Relaxed structures from a DFT study of cyclo[C(CH3)CH2CH2CH2CH2CH] adsorbed on Mo(110)

They can include metastable forms and reference structures, such as a clean host or a free molecule. Learned potentials proposed many of the starting structures, and made any amorphous part.

A slab (C7H12Mo64), relaxed in rev-vdW-DF2 with the first 32 atoms held:
83
Lattice="10.9074 0 0 -3.6358 10.2836 0 0 0 25" pbc="T T F"
Mo 0 0 6
Mo 2.727 0 6
Mo 5.454 0 6
Mo 8.181 0 6
Mo -0.909 2.571 6
Mo 1.818 2.571 6
Mo 4.545 2.571 6
Mo 7.272 2.571 6
Mo -1.818 5.142 6
Mo 0.909 5.142 6
Mo 3.636 5.142 6
Mo 6.363 5.142 6
Mo -2.727 7.713 6
Mo 0 7.713 6
Mo 2.727 7.713 6
Mo 5.454 7.713 6
Mo 0.909 1.285 8.226
Mo 3.636 1.285 8.226
Mo 6.363 1.285 8.226
Mo 9.089 1.285 8.226
Mo 0 3.856 8.226
Mo 2.727 3.856 8.226
Mo 5.454 3.856 8.226
Mo 8.181 3.856 8.226
Mo -0.909 6.427 8.226
Mo 1.818 6.427 8.226
Mo 4.545 6.427 8.226
Mo 7.272 6.427 8.226
Mo -1.818 8.998 8.226
Mo 0.909 8.998 8.226
Mo 3.636 8.998 8.226
Mo 6.363 8.998 8.226
Mo 7.28 2.586 10.441
Mo 0 0.001 10.455
Mo 5.445 0.002 10.461
Mo 8.163 0.015 10.478
Mo 1.826 2.567 10.461
Mo 4.558 2.561 10.471
Mo 9.997 2.571 10.46
Mo -1.816 5.142 10.47
Mo 0.91 5.147 10.463
Mo 3.637 5.145 10.46
Mo 6.36 5.137 10.464
Mo -2.727 7.714 10.466
Mo -0.004 7.697 10.452
Mo 2.721 7.715 10.47
Mo 5.449 7.717 10.459
Mo -0.897 10.277 10.466
Mo 0.884 1.28 12.573
Mo 9.104 1.294 12.592
Mo 5.469 3.847 12.603
Mo 8.187 3.85 12.595
Mo 0.009 3.86 12.61
Mo 2.71 3.881 12.575
Mo -0.905 6.419 12.607
Mo 1.815 6.424 12.613
Mo 4.546 6.427 12.594
Mo 7.273 6.425 12.604
Mo -1.84 8.99 12.589
Mo 0.907 8.989 12.617
Mo 3.702 8.956 12.63
Mo 6.389 8.998 12.601
Mo 6.352 1.249 12.719
Mo 3.66 1.279 12.676
H 3.054 1.799 14.444
C 4.883 0.395 14.495
H 1.067 9.557 14.634
H 3.294 8.831 14.714
C 6.319 0.701 14.86
H 5.34 3.438 14.936
C 3.738 1.149 15.16
C 3.454 9.765 15.331
H 4.533 9.962 15.408
H 3.002 0.431 15.552
H 7.525 2.349 15.596
C 6.564 1.864 15.835
C 5.439 2.884 15.904
C 4.128 2.186 16.224
H 3.305 2.909 16.344
H 3.097 9.424 16.327
H 5.664 3.658 16.654
H 6.678 1.438 16.855
H 4.239 1.658 17.188

A slab (C7H12Mo64), relaxed in rev-vdW-DF2 with the first 32 atoms held:
83
Lattice="10.9074 0 0 -3.6358 10.2836 0 0 0 25" pbc="T T F"
Mo 0 0 6
Mo 2.727 0 6
Mo 5.454 0 6
Mo 8.181 0 6
Mo -0.909 2.571 6
Mo 1.818 2.571 6
Mo 4.545 2.571 6
Mo 7.272 2.571 6
Mo -1.818 5.142 6
Mo 0.909 5.142 6
Mo 3.636 5.142 6
Mo 6.363 5.142 6
Mo -2.727 7.713 6
Mo 0 7.713 6
Mo 2.727 7.713 6
Mo 5.454 7.713 6
Mo 0.909 1.285 8.226
Mo 3.636 1.285 8.226
Mo 6.363 1.285 8.226
Mo 9.089 1.285 8.226
Mo 0 3.856 8.226
Mo 2.727 3.856 8.226
Mo 5.454 3.856 8.226
Mo 8.181 3.856 8.226
Mo -0.909 6.427 8.226
Mo 1.818 6.427 8.226
Mo 4.545 6.427 8.226
Mo 7.272 6.427 8.226
Mo -1.818 8.998 8.226
Mo 0.909 8.998 8.226
Mo 3.636 8.998 8.226
Mo 6.363 8.998 8.226
Mo 0.923 5.159 10.442
Mo 4.527 10.267 10.443
Mo 2.72 0.009 10.463
Mo 5.455 0.003 10.463
Mo 10.901 0.012 10.467
Mo -0.902 2.58 10.467
Mo 1.807 2.575 10.471
Mo 4.549 2.573 10.46
Mo 7.279 2.569 10.475
Mo -1.809 5.134 10.476
Mo 3.635 5.135 10.459
Mo 6.374 5.135 10.467
Mo -2.729 7.718 10.453
Mo -0.004 7.714 10.459
Mo 2.725 7.71 10.471
Mo 5.455 7.711 10.461
Mo 3.659 1.286 12.585
Mo 6.359 1.285 12.607
Mo 9.072 1.26 12.589
Mo 2.72 3.86 12.584
Mo 5.453 3.852 12.589
Mo 1.811 6.414 12.592
Mo 4.537 6.423 12.602
Mo -0.91 6.461 12.577
Mo 7.267 6.458 12.599
Mo -1.828 9.001 12.582
Mo 0.906 9.006 12.605
Mo 3.621 8.99 12.6
Mo 6.368 8.97 12.592
Mo 0.901 1.298 12.686
Mo -0.064 3.817 12.688
Mo 8.152 3.916 12.7
C -0.446 2.171 14.423
H 9.529 1.5 14.531
H 1.395 0.879 14.669
H 7.851 4.374 14.712
C -0.923 3.573 14.754
H 0.892 4.79 15.028
C 0.64 1.502 15.277
H 8.041 2.686 15.344
C 8.552 3.656 15.272
H 2.263 2.914 15.518
C 0.038 4.406 15.621
H 0.164 0.718 15.892
H -0.497 5.297 15.988
C 1.475 2.449 16.142
H 8.525 4.134 16.267
C 0.623 3.558 16.755
H 1.994 1.858 16.913
H -0.186 3.129 17.375
H 1.241 4.187 17.415

A slab (C7H12Mo64), relaxed in rev-vdW-DF2 with the first 32 atoms held:
83
Lattice="10.9074 0 0 -3.6358 10.2836 0 0 0 25" pbc="T T F"
Mo 0 0 6
Mo 2.727 0 6
Mo 5.454 0 6
Mo 8.181 0 6
Mo -0.909 2.571 6
Mo 1.818 2.571 6
Mo 4.545 2.571 6
Mo 7.272 2.571 6
Mo -1.818 5.142 6
Mo 0.909 5.142 6
Mo 3.636 5.142 6
Mo 6.363 5.142 6
Mo -2.727 7.713 6
Mo 0 7.713 6
Mo 2.727 7.713 6
Mo 5.454 7.713 6
Mo 0.909 1.285 8.226
Mo 3.636 1.285 8.226
Mo 6.363 1.285 8.226
Mo 9.089 1.285 8.226
Mo 0 3.856 8.226
Mo 2.727 3.856 8.226
Mo 5.454 3.856 8.226
Mo 8.181 3.856 8.226
Mo -0.909 6.427 8.226
Mo 1.818 6.427 8.226
Mo 4.545 6.427 8.226
Mo 7.272 6.427 8.226
Mo -1.818 8.998 8.226
Mo 0.909 8.998 8.226
Mo 3.636 8.998 8.226
Mo 6.363 8.998 8.226
Mo 4.56 2.582 10.448
Mo 8.167 7.699 10.437
Mo 2.717 0.001 10.466
Mo 5.449 0.002 10.474
Mo -0.902 2.564 10.463
Mo 1.826 2.561 10.47
Mo 7.268 2.569 10.463
Mo -1.816 5.142 10.46
Mo 0.91 5.141 10.454
Mo 3.633 5.14 10.463
Mo 6.364 5.142 10.47
Mo -0.017 7.722 10.478
Mo 2.721 7.716 10.459
Mo 5.455 7.717 10.462
Mo -3.623 10.278 10.469
Mo 4.542 10.282 10.459
Mo 3.642 1.293 12.611
Mo 6.366 1.289 12.609
Mo 9.066 1.287 12.58
Mo 8.182 3.847 12.607
Mo -0.001 3.874 12.576
Mo 2.728 3.878 12.589
Mo 5.464 3.857 12.604
Mo -0.907 6.409 12.591
Mo 1.828 6.4 12.601
Mo 4.55 6.431 12.6
Mo 7.281 6.431 12.592
Mo 0.98 8.952 12.639
Mo 3.643 8.999 12.598
Mo 6.369 8.988 12.588
Mo 0.922 1.278 12.683
Mo -1.78 9.021 12.713
C 2.18 0.371 14.451
H 3.18 0.928 14.576
H 0.426 1.83 14.566
H 1.037 9.472 14.738
C -1.182 9.21 14.828
C 1.13 1.179 15.224
H 7.804 8.21 15.177
C 0.226 8.974 15.345
H 0.455 7.902 15.43
H 6.632 10.251 15.533
H 1.656 1.969 15.787
C -2.22 8.552 15.75
C 0.189 0.385 16.135
H -1.772 7.644 16.186
H 0.386 9.438 16.341
C -2.72 9.52 16.826
H -0.266 1.08 16.858
H -1.877 9.901 17.431
H 7.504 8.999 17.515

A slab (C7H12Mo64), relaxed in rev-vdW-DF2 with the first 32 atoms held:
83
Lattice="10.9074 0 0 -3.6358 10.2836 0 0 0 25" pbc="T T F"
Mo 0 0 6
Mo 2.727 0 6
Mo 5.454 0 6
Mo 8.181 0 6
Mo -0.909 2.571 6
Mo 1.818 2.571 6
Mo 4.545 2.571 6
Mo 7.272 2.571 6
Mo -1.818 5.142 6
Mo 0.909 5.142 6
Mo 3.636 5.142 6
Mo 6.363 5.142 6
Mo -2.727 7.713 6
Mo 0 7.713 6
Mo 2.727 7.713 6
Mo 5.454 7.713 6
Mo 0.909 1.285 8.226
Mo 3.636 1.285 8.226
Mo 6.363 1.285 8.226
Mo 9.089 1.285 8.226
Mo 0 3.856 8.226
Mo 2.727 3.856 8.226
Mo 5.454 3.856 8.226
Mo 8.181 3.856 8.226
Mo -0.909 6.427 8.226
Mo 1.818 6.427 8.226
Mo 4.545 6.427 8.226
Mo 7.272 6.427 8.226
Mo -1.818 8.998 8.226
Mo 0.909 8.998 8.226
Mo 3.636 8.998 8.226
Mo 6.363 8.998 8.226
Mo 0.908 5.143 10.448
Mo 5.437 0.014 10.474
Mo 8.183 0.001 10.454
Mo 10.903 0.005 10.467
Mo 1.846 2.547 10.494
Mo -0.905 2.567 10.457
Mo 4.549 2.575 10.467
Mo 7.274 2.57 10.462
Mo 3.632 5.149 10.46
Mo 6.362 5.138 10.471
Mo 9.086 5.139 10.461
Mo 0 7.707 10.456
Mo 2.726 7.713 10.45
Mo 5.455 7.714 10.464
Mo 8.177 7.708 10.47
Mo -0.908 10.279 10.46
Mo 0.902 1.286 12.63
Mo 6.407 1.26 12.578
Mo 9.099 1.287 12.601
Mo -0.016 3.878 12.585
Mo 2.689 3.902 12.598
Mo 5.484 3.864 12.599
Mo 8.191 3.855 12.6
Mo -0.908 6.415 12.605
Mo 1.819 6.432 12.608
Mo 7.265 6.429 12.609
Mo 4.536 6.46 12.591
Mo -1.83 8.963 12.568
Mo 0.914 8.96 12.567
Mo 3.652 8.989 12.604
Mo 6.35 9.005 12.611
Mo 3.584 1.29 12.852
H 4.479 0.189 14.42
C 3.556 2.879 14.568
H 2.795 3.725 14.651
H 5.462 4.027 14.814
C 2.862 1.61 14.896
H 6.279 1.73 14.946
H 0.828 2.365 15.136
C 3.807 0.523 15.323
C 4.809 3.281 15.352
H 1.037 0.642 15.578
C 1.521 1.633 15.594
H -0.373 9.896 15.615
C 5.677 2.111 15.81
H 4.484 3.863 16.238
C 4.849 0.96 16.36
H 6.429 2.46 16.535
H 5.5 0.112 16.624
H 1.635 1.933 16.654
H 4.318 1.268 17.279

A slab (C7H12Mo64), relaxed in rev-vdW-DF2 with the first 32 atoms held:
83
Lattice="10.9074 0 0 -3.6358 10.2836 0 0 0 25" pbc="T T F"
Mo 0 0 6
Mo 2.727 0 6
Mo 5.454 0 6
Mo 8.181 0 6
Mo -0.909 2.571 6
Mo 1.818 2.571 6
Mo 4.545 2.571 6
Mo 7.272 2.571 6
Mo -1.818 5.142 6
Mo 0.909 5.142 6
Mo 3.636 5.142 6
Mo 6.363 5.142 6
Mo -2.727 7.713 6
Mo 0 7.713 6
Mo 2.727 7.713 6
Mo 5.454 7.713 6
Mo 0.909 1.285 8.226
Mo 3.636 1.285 8.226
Mo 6.363 1.285 8.226
Mo 9.089 1.285 8.226
Mo 0 3.856 8.226
Mo 2.727 3.856 8.226
Mo 5.454 3.856 8.226
Mo 8.181 3.856 8.226
Mo -0.909 6.427 8.226
Mo 1.818 6.427 8.226
Mo 4.545 6.427 8.226
Mo 7.272 6.427 8.226
Mo -1.818 8.998 8.226
Mo 0.909 8.998 8.226
Mo 3.636 8.998 8.226
Mo 6.363 8.998 8.226
Mo 1.818 2.571 10.443
Mo 5.456 7.712 10.446
Mo 2.719 -0.001 10.461
Mo 10.891 0.011 10.469
Mo 4.556 2.562 10.463
Mo 7.285 2.559 10.479
Mo 9.992 2.578 10.473
Mo -1.818 5.147 10.461
Mo 0.915 5.14 10.466
Mo 3.64 5.142 10.453
Mo 6.376 5.135 10.466
Mo 0 7.711 10.472
Mo 2.732 7.711 10.468
Mo 8.178 7.716 10.462
Mo 1.811 10.279 10.454
Mo 4.533 10.28 10.464
Mo 0.916 1.294 12.594
Mo 3.597 1.283 12.565
Mo 0.067 3.869 12.576
Mo 2.734 3.855 12.604
Mo 5.433 3.882 12.57
Mo -0.9 6.442 12.597
Mo 1.824 6.427 12.616
Mo 4.554 6.426 12.6
Mo 7.269 6.462 12.577
Mo -1.807 8.994 12.607
Mo 0.895 8.98 12.595
Mo 3.649 8.951 12.584
Mo 6.371 9.001 12.588
Mo 6.383 1.237 12.707
Mo 9.085 1.323 12.702
Mo 8.215 3.852 12.711
H 5.358 1.481 14.316
H 7.724 4.587 14.48
C 8.597 2.46 14.682
C 7.646 1.317 14.779
H 9.611 2.2 15.033
H 5.426 3.667 14.958
C 6.213 1.623 15.153
C 8.199 3.813 15.233
H 5.577 10.138 15.262
H 3.922 9.496 15.391
C 8.182 0.11 15.551
H 9.086 4.349 15.595
C 5.885 3.009 15.737
H 5.868 0.822 15.825
C 7.107 3.712 16.3
H 5.096 2.903 16.498
H 8.188 0.329 16.638
H 6.835 4.72 16.654
H 7.512 3.156 17.165
